Relaxed structures from a DFT study of CH3C(CH)C(CH2)(CH3)O adsorbed on Ru(0001)

They can include metastable forms and reference structures, such as a clean host or a free molecule. Learned potentials proposed many of the starting structures, and made any amorphous part.

A slab (C6H9ORu64), relaxed in rev-vdW-DF2 with the first 32 atoms held:
80
Lattice="10.8425 0 0 -5.4212 9.3898 0 0 0 25" pbc="T T F"
Ru 0 1.565 6
Ru 2.711 1.565 6
Ru 5.421 1.565 6
Ru 8.132 1.565 6
Ru -1.355 3.912 6
Ru 1.355 3.912 6
Ru 4.066 3.912 6
Ru 6.777 3.912 6
Ru -2.711 6.26 6
Ru 0 6.26 6
Ru 2.711 6.26 6
Ru 5.421 6.26 6
Ru -4.066 8.607 6
Ru -1.355 8.607 6
Ru 1.355 8.607 6
Ru 4.066 8.607 6
Ru 1.355 0.783 8.138
Ru 4.066 0.783 8.138
Ru 6.777 0.783 8.138
Ru 9.487 0.783 8.138
Ru 0 3.13 8.138
Ru 2.711 3.13 8.138
Ru 5.421 3.13 8.138
Ru 8.132 3.13 8.138
Ru -1.355 5.477 8.138
Ru 1.355 5.477 8.138
Ru 4.066 5.477 8.138
Ru 6.777 5.477 8.138
Ru -2.711 7.825 8.138
Ru 0 7.825 8.138
Ru 2.711 7.825 8.138
Ru 5.421 7.825 8.138
Ru 0.014 1.55 10.236
Ru -1.357 3.918 10.25
Ru 2.71 1.554 10.269
Ru 5.429 1.563 10.272
Ru 8.142 1.554 10.283
Ru 1.363 3.917 10.273
Ru 4.078 3.916 10.256
Ru 6.778 3.904 10.278
Ru -2.71 6.258 10.272
Ru 0.006 6.259 10.256
Ru 2.707 6.261 10.273
Ru 5.429 6.251 10.277
Ru -4.062 8.606 10.258
Ru -1.35 8.604 10.277
Ru 1.361 8.603 10.265
Ru 4.067 8.603 10.283
Ru 4.072 0.746 12.33
Ru 6.778 0.78 12.338
Ru 2.727 3.127 12.341
Ru 5.446 3.13 12.324
Ru 8.101 3.146 12.327
Ru -0.029 3.163 12.34
Ru -1.374 5.494 12.318
Ru 4.092 5.503 12.324
Ru 6.788 5.475 12.332
Ru -2.723 7.839 12.33
Ru 0.003 7.831 12.328
Ru 2.711 7.842 12.337
Ru 5.425 7.783 12.327
Ru 1.399 0.76 12.411
Ru 9.466 0.771 12.373
Ru 1.351 5.466 12.395
C 0.179 1.625 13.814
H 10.122 0.972 14.188
O 2.643 3.052 14.279
C 0.2 2.891 14.511
C 1.433 5.112 14.516
H 8.915 2.828 14.943
C 1.513 3.621 14.914
H 2.341 5.614 14.896
H 0.56 5.607 14.973
C -0.997 3.229 15.378
H -1.123 4.316 15.491
H -0.885 2.795 16.388
C 1.772 3.464 16.425
H 1.778 2.398 16.7
H 2.758 3.891 16.653
H 1.016 3.988 17.023

A slab (C6H9ORu64), relaxed in rev-vdW-DF2 with the first 32 atoms held:
80
Lattice="10.8425 0 0 -5.4212 9.3898 0 0 0 25" pbc="T T F"
Ru 0 1.565 6
Ru 2.711 1.565 6
Ru 5.421 1.565 6
Ru 8.132 1.565 6
Ru -1.355 3.912 6
Ru 1.355 3.912 6
Ru 4.066 3.912 6
Ru 6.777 3.912 6
Ru -2.711 6.26 6
Ru 0 6.26 6
Ru 2.711 6.26 6
Ru 5.421 6.26 6
Ru -4.066 8.607 6
Ru -1.355 8.607 6
Ru 1.355 8.607 6
Ru 4.066 8.607 6
Ru 1.355 0.783 8.138
Ru 4.066 0.783 8.138
Ru 6.777 0.783 8.138
Ru 9.487 0.783 8.138
Ru 0 3.13 8.138
Ru 2.711 3.13 8.138
Ru 5.421 3.13 8.138
Ru 8.132 3.13 8.138
Ru -1.355 5.477 8.138
Ru 1.355 5.477 8.138
Ru 4.066 5.477 8.138
Ru 6.777 5.477 8.138
Ru -2.711 7.825 8.138
Ru 0 7.825 8.138
Ru 2.711 7.825 8.138
Ru 5.421 7.825 8.138
Ru 6.773 3.921 10.228
Ru -2.722 6.244 10.248
Ru 0.018 1.561 10.273
Ru 2.714 1.56 10.261
Ru 5.432 1.569 10.276
Ru 8.143 1.559 10.265
Ru -1.363 3.909 10.298
Ru 1.367 3.912 10.281
Ru 4.079 3.906 10.281
Ru 2.72 6.25 10.274
Ru 0.017 6.254 10.252
Ru 5.441 6.256 10.276
Ru -4.06 8.611 10.273
Ru -1.345 8.606 10.271
Ru 1.364 8.6 10.264
Ru 4.079 8.6 10.28
Ru 6.77 0.729 12.317
Ru 9.49 0.748 12.313
Ru 1.373 0.78 12.331
Ru 4.069 0.788 12.321
Ru 2.726 3.116 12.327
Ru 5.419 3.126 12.33
Ru 1.377 5.48 12.328
Ru 4.057 5.479 12.336
Ru 0.051 7.841 12.315
Ru 2.719 7.816 12.325
Ru 5.409 7.809 12.329
Ru 0.007 3.136 12.363
Ru 8.199 3.053 12.407
Ru -1.301 5.503 12.379
Ru -2.693 7.9 12.36
Ru 6.75 5.478 12.507
C -2.723 6.334 13.764
O 7.135 3.955 13.931
H -2.716 7.444 14.186
C -1.583 2.943 14.281
H -0.497 3.225 14.422
C -1.893 5.441 14.53
H 9.11 1.986 14.806
C 8.348 4.071 14.811
H -0.5 6.94 15.213
C -0.911 5.976 15.544
H -0.064 5.284 15.681
C 7.863 3.868 16.237
H 7.336 2.906 16.308
H 7.171 4.674 16.524
H -1.39 6.12 16.529
H -2.13 3.854 16.936

A slab (C6H9ORu64), relaxed in rev-vdW-DF2 with the first 32 atoms held:
80
Lattice="10.8425 0 0 -5.4212 9.3898 0 0 0 25" pbc="T T F"
Ru 0 1.565 6
Ru 2.711 1.565 6
Ru 5.421 1.565 6
Ru 8.132 1.565 6
Ru -1.355 3.912 6
Ru 1.355 3.912 6
Ru 4.066 3.912 6
Ru 6.777 3.912 6
Ru -2.711 6.26 6
Ru 0 6.26 6
Ru 2.711 6.26 6
Ru 5.421 6.26 6
Ru -4.066 8.607 6
Ru -1.355 8.607 6
Ru 1.355 8.607 6
Ru 4.066 8.607 6
Ru 1.355 0.783 8.138
Ru 4.066 0.783 8.138
Ru 6.777 0.783 8.138
Ru 9.487 0.783 8.138
Ru 0 3.13 8.138
Ru 2.711 3.13 8.138
Ru 5.421 3.13 8.138
Ru 8.132 3.13 8.138
Ru -1.355 5.477 8.138
Ru 1.355 5.477 8.138
Ru 4.066 5.477 8.138
Ru 6.777 5.477 8.138
Ru -2.711 7.825 8.138
Ru 0 7.825 8.138
Ru 2.711 7.825 8.138
Ru 5.421 7.825 8.138
Ru 0.006 1.556 10.239
Ru -1.35 3.908 10.244
Ru 2.722 1.559 10.278
Ru 5.422 1.56 10.27
Ru 8.153 1.564 10.275
Ru 1.361 3.906 10.292
Ru 4.073 3.909 10.277
Ru 6.785 3.908 10.253
Ru -2.703 6.248 10.261
Ru 2.718 6.234 10.261
Ru 0.008 6.261 10.264
Ru 5.429 6.26 10.274
Ru -4.069 8.616 10.27
Ru -1.341 8.608 10.267
Ru 1.359 8.597 10.25
Ru 4.08 8.614 10.27
Ru 1.369 0.768 12.337
Ru 4.046 0.766 12.331
Ru 0 3.134 12.307
Ru 2.726 3.134 12.331
Ru -1.336 5.515 12.319
Ru 1.355 5.463 12.322
Ru 4.065 5.475 12.324
Ru 6.781 5.491 12.314
Ru -2.712 7.829 12.319
Ru -0.043 7.802 12.325
Ru 2.718 7.764 12.346
Ru 5.455 7.845 12.328
Ru 6.74 0.745 12.386
Ru 5.441 3.131 12.358
Ru 8.123 3.197 12.431
Ru 9.482 0.748 12.552
C 2.713 9.287 13.833
O 9.129 2.268 13.987
H 2.663 8.178 14.215
C 6.993 3.281 14.289
H 5.907 3.001 14.426
C 7.305 0.792 14.575
C 7.902 2.167 14.838
H 7.138 4.246 14.802
H 0.438 8.717 15.227
C 6.286 0.284 15.564
H 5.454 0.996 15.68
C 8.363 2.383 16.272
H 8.889 3.345 16.341
H 6.741 0.132 16.559
H 9.051 1.58 16.577
H 7.504 2.403 16.958

A slab (C6H9ORu64), relaxed in rev-vdW-DF2 with the first 32 atoms held:
80
Lattice="10.8425 0 0 -5.4212 9.3898 0 0 0 25" pbc="T T F"
Ru 0 1.565 6
Ru 2.711 1.565 6
Ru 5.421 1.565 6
Ru 8.132 1.565 6
Ru -1.355 3.912 6
Ru 1.355 3.912 6
Ru 4.066 3.912 6
Ru 6.777 3.912 6
Ru -2.711 6.26 6
Ru 0 6.26 6
Ru 2.711 6.26 6
Ru 5.421 6.26 6
Ru -4.066 8.607 6
Ru -1.355 8.607 6
Ru 1.355 8.607 6
Ru 4.066 8.607 6
Ru 1.355 0.783 8.138
Ru 4.066 0.783 8.138
Ru 6.777 0.783 8.138
Ru 9.487 0.783 8.138
Ru 0 3.13 8.138
Ru 2.711 3.13 8.138
Ru 5.421 3.13 8.138
Ru 8.132 3.13 8.138
Ru -1.355 5.477 8.138
Ru 1.355 5.477 8.138
Ru 4.066 5.477 8.138
Ru 6.777 5.477 8.138
Ru -2.711 7.825 8.138
Ru 0 7.825 8.138
Ru 2.711 7.825 8.138
Ru 5.421 7.825 8.138
Ru 0.005 1.57 10.248
Ru 1.362 3.911 10.244
Ru -4.062 8.592 10.25
Ru 2.723 1.577 10.266
Ru 5.434 1.563 10.276
Ru 8.147 1.552 10.278
Ru -1.355 3.918 10.257
Ru 4.061 3.902 10.268
Ru 6.778 3.908 10.279
Ru -2.704 6.256 10.271
Ru 0.008 6.26 10.275
Ru 2.718 6.262 10.279
Ru 5.425 6.25 10.274
Ru -1.345 8.602 10.266
Ru 1.363 8.604 10.267
Ru 4.062 8.616 10.286
Ru 1.401 0.691 12.303
Ru 4.114 0.778 12.324
Ru 6.771 0.77 12.338
Ru 5.402 3.125 12.332
Ru 8.086 3.146 12.32
Ru -1.388 5.497 12.325
Ru 4.098 5.483 12.331
Ru 6.778 5.476 12.329
Ru -2.696 7.795 12.31
Ru -0.007 7.834 12.335
Ru 2.711 7.836 12.335
Ru 5.414 7.788 12.321
Ru 9.551 0.821 12.399
Ru -0.091 3.127 12.425
Ru 2.709 3.077 12.439
Ru 1.369 5.532 12.366
C 1.261 3.947 13.737
O -0.504 2.029 14.095
H 1.369 5.062 14.167
C 1.317 0.452 14.422
C 1.717 2.94 14.627
H -4.757 9.009 14.743
H 2.314 0.291 14.865
C 0.726 1.778 14.874
H 3.425 4.025 15.373
C 2.747 3.221 15.691
H 3.355 2.328 15.9
C 0.253 1.74 16.333
H -0.552 0.995 16.413
H -0.145 2.718 16.642
H 2.264 3.524 16.637
H 1.069 1.449 17.009

A slab (C6H9ORu64), relaxed in rev-vdW-DF2 with the first 32 atoms held:
80
Lattice="10.8425 0 0 -5.4212 9.3898 0 0 0 25" pbc="T T F"
Ru 0 1.565 6
Ru 2.711 1.565 6
Ru 5.421 1.565 6
Ru 8.132 1.565 6
Ru -1.355 3.912 6
Ru 1.355 3.912 6
Ru 4.066 3.912 6
Ru 6.777 3.912 6
Ru -2.711 6.26 6
Ru 0 6.26 6
Ru 2.711 6.26 6
Ru 5.421 6.26 6
Ru -4.066 8.607 6
Ru -1.355 8.607 6
Ru 1.355 8.607 6
Ru 4.066 8.607 6
Ru 1.355 0.783 8.138
Ru 4.066 0.783 8.138
Ru 6.777 0.783 8.138
Ru 9.487 0.783 8.138
Ru 0 3.13 8.138
Ru 2.711 3.13 8.138
Ru 5.421 3.13 8.138
Ru 8.132 3.13 8.138
Ru -1.355 5.477 8.138
Ru 1.355 5.477 8.138
Ru 4.066 5.477 8.138
Ru 6.777 5.477 8.138
Ru -2.711 7.825 8.138
Ru 0 7.825 8.138
Ru 2.711 7.825 8.138
Ru 5.421 7.825 8.138
Ru 2.724 1.545 10.246
Ru 2.706 6.267 10.227
Ru 0.008 1.561 10.26
Ru 5.426 1.558 10.263
Ru 8.13 1.566 10.271
Ru -1.353 3.906 10.284
Ru 1.367 3.914 10.262
Ru 4.081 3.921 10.267
Ru 6.781 3.893 10.267
Ru 0.012 6.245 10.282
Ru -2.692 6.256 10.273
Ru 5.436 6.263 10.252
Ru -4.068 8.597 10.268
Ru -1.347 8.591 10.277
Ru 1.363 8.603 10.283
Ru 4.07 8.587 10.275
Ru 1.351 0.739 12.308
Ru 4.077 0.735 12.322
Ru 6.777 0.795 12.334
Ru 9.49 0.784 12.324
Ru 2.661 3.036 12.3
Ru -0.027 3.135 12.325
Ru 8.151 3.093 12.342
Ru -1.338 5.469 12.332
Ru -2.705 7.826 12.327
Ru -0.005 7.814 12.335
Ru 2.716 7.877 12.328
Ru 5.42 7.855 12.331
Ru 5.361 3.113 12.447
Ru 1.435 5.456 12.382
Ru 4.072 5.522 12.445
Ru 6.805 5.473 12.351
C 5.392 4.765 13.831
O 2.825 5.319 14.073
H 6.426 5.139 14.229
C 2.363 2.95 14.411
H 1.308 3.091 14.717
C 4.71 3.873 14.686
H 2.722 2.013 14.865
C 3.196 4.14 14.873
H 6.461 2.896 15.475
C 5.421 3.097 15.764
H 4.928 2.129 15.947
C 2.881 4.542 16.32
H 1.831 4.865 16.363
H 3.518 5.381 16.64
H 5.421 3.655 16.716
H 3.017 3.698 17.009
